Relaxed point defects in Mo3Zn3N (Fd-3m)

Each is one defect in a periodic cell, named by the atoms that it adds and removes. Nearby atoms may have rearranged, and its site needn't be the most stable one. Unless it was free, the lattice is the bulk crystal's, which may come from another functional.

One interstitial Ga atom (GaMo48N16Zn48), relaxed in r2SCAN with the lattice free:
113
Lattice="-0.0259 0.0011 -11.2871 11.2871 -0.0011 0.0259 0.0011 -11.346 0.0011" pbc="T T T"
N 8.46 -8.493 -11.26
Zn 8.465 -2.819 -11.255
Zn 2.719 -8.289 -11.237
N 2.748 -2.86 -11.228
N 5.732 -0.114 -11.166
Zn 2.425 -10.796 -10.904
Zn 0.431 -8.954 -10.842
Zn 7.997 -5.187 -10.797
Zn 6.111 -3.226 -10.787
Mo 9.865 -7.061 -10.505
Mo 4.19 -1.451 -10.378
Mo 4.916 -9.896 -9.899
Mo 1.39 -6.382 -9.867
Mo 9.223 -9.898 -9.849
Mo 7.094 -7.733 -9.804
Mo 3.555 -4.216 -9.834
Mo 10.505 -4.235 -9.844
Mo 1.36 -2.072 -9.841
Mo 7.087 -0.777 -9.811
Mo 4.237 -7.056 -9.207
Mo 9.87 -1.392 -9.169
Zn 0.448 -10.854 -8.927
Zn 2.367 -8.952 -8.927
Zn 6.101 -5.187 -8.901
Zn 8.011 -3.285 -8.888
Zn 2.806 -11.319 -8.484
Zn 0.003 -8.48 -8.478
N 2.818 -5.661 -8.457
N 8.47 -11.315 -8.428
N 5.638 -8.493 -8.438
Zn 8.459 -5.657 -8.439
Zn 5.643 -2.819 -8.433
N 11.265 -2.833 -8.43
Zn 8.934 -8.03 -7.965
Zn 10.817 -6.114 -7.983
Zn 3.243 -2.354 -7.97
Zn 5.181 -0.417 -7.98
Mo 7.05 -9.898 -7.676
Mo 1.394 -4.237 -7.701
Mo 2.051 -7.066 -7.056
Mo 0.716 -1.392 -7.063
Mo 9.867 -10.566 -7.031
Mo 4.219 -9.234 -7.046
Mo 6.394 -7.061 -7.033
Mo 4.222 -4.896 -7.044
Mo 9.866 -3.59 -7.032
Mo 7.729 -1.392 -7.028
Mo 1.397 -9.895 -6.416
Mo 7.054 -4.235 -6.394
Zn 10.804 -8.03 -6.094
Zn 8.915 -6.114 -6.082
Zn 5.2 -2.354 -6.122
Zn 3.262 -0.414 -6.11
Zn 2.799 -2.816 -5.656
Zn 5.637 -11.321 -5.604
N 11.263 -11.316 -5.635
N 2.807 -8.495 -5.642
Zn 8.446 -8.481 -5.608
N 5.638 -5.651 -5.631
Zn 11.272 -5.658 -5.626
N 8.468 -2.833 -5.633
Zn 7.997 -10.855 -5.163
Zn 6.082 -8.956 -5.18
Zn 2.343 -5.185 -5.193
Zn 0.433 -3.285 -5.204
Mo 4.211 -7.054 -4.91
Mo 9.861 -1.393 -4.896
Mo 1.362 -7.725 -4.275
Mo 4.886 -4.212 -4.261
Mo 7.083 -2.073 -4.251
Mo 1.358 -0.774 -4.279
Mo 3.524 -9.888 -4.182
Mo 10.508 -9.896 -4.214
Mo 7.057 -6.383 -4.221
Mo 9.223 -4.239 -4.217
Mo 4.252 -1.45 -3.714
Mo 9.868 -7.067 -3.56
Zn 0.444 -5.185 -3.294
Zn 2.336 -3.236 -3.301
Zn 6.02 -10.797 -3.186
Zn 7.997 -8.953 -3.244
Zn 5.687 -8.29 -2.893
N 5.696 -2.861 -2.863
N 2.715 -0.12 -2.922
Zn 8.44 -11.321 -2.805
N -0.005 -8.495 -2.83
N 8.467 -5.662 -2.793
Zn 2.817 -5.5 -2.82
Zn 11.268 -2.817 -2.812
Zn 3.158 -7.779 -2.479
Zn 5.174 -5.999 -2.354
Zn 8.954 -2.355 -2.368
Zn 10.814 -0.415 -2.349
Mo 1.455 -9.888 -2.113
Mo 7.09 -4.217 -2.057
Zn 4.221 -9.481 -1.417
Mo 9.878 -9.235 -1.392
Mo 0.727 -7.054 -1.426
Mo 7.717 -7.057 -1.374
Mo 9.88 -4.897 -1.39
Mo 4.234 -3.458 -1.403
Mo 1.923 -1.45 -1.385
Mo 6.546 -1.453 -1.421
Mo 4.237 -0.447 -1.4
Mo 1.376 -4.212 -0.751
Mo 7.025 -9.897 -0.695
Zn 3.283 -5.999 -0.463
Zn 10.802 -2.355 -0.412
Zn 8.944 -0.418 -0.43
Ga 5.333 -7.801 -0.304
Zn 0.033 -11.321 0
N 0.006 -5.651 0.001
Zn 5.641 -5.473 0.004
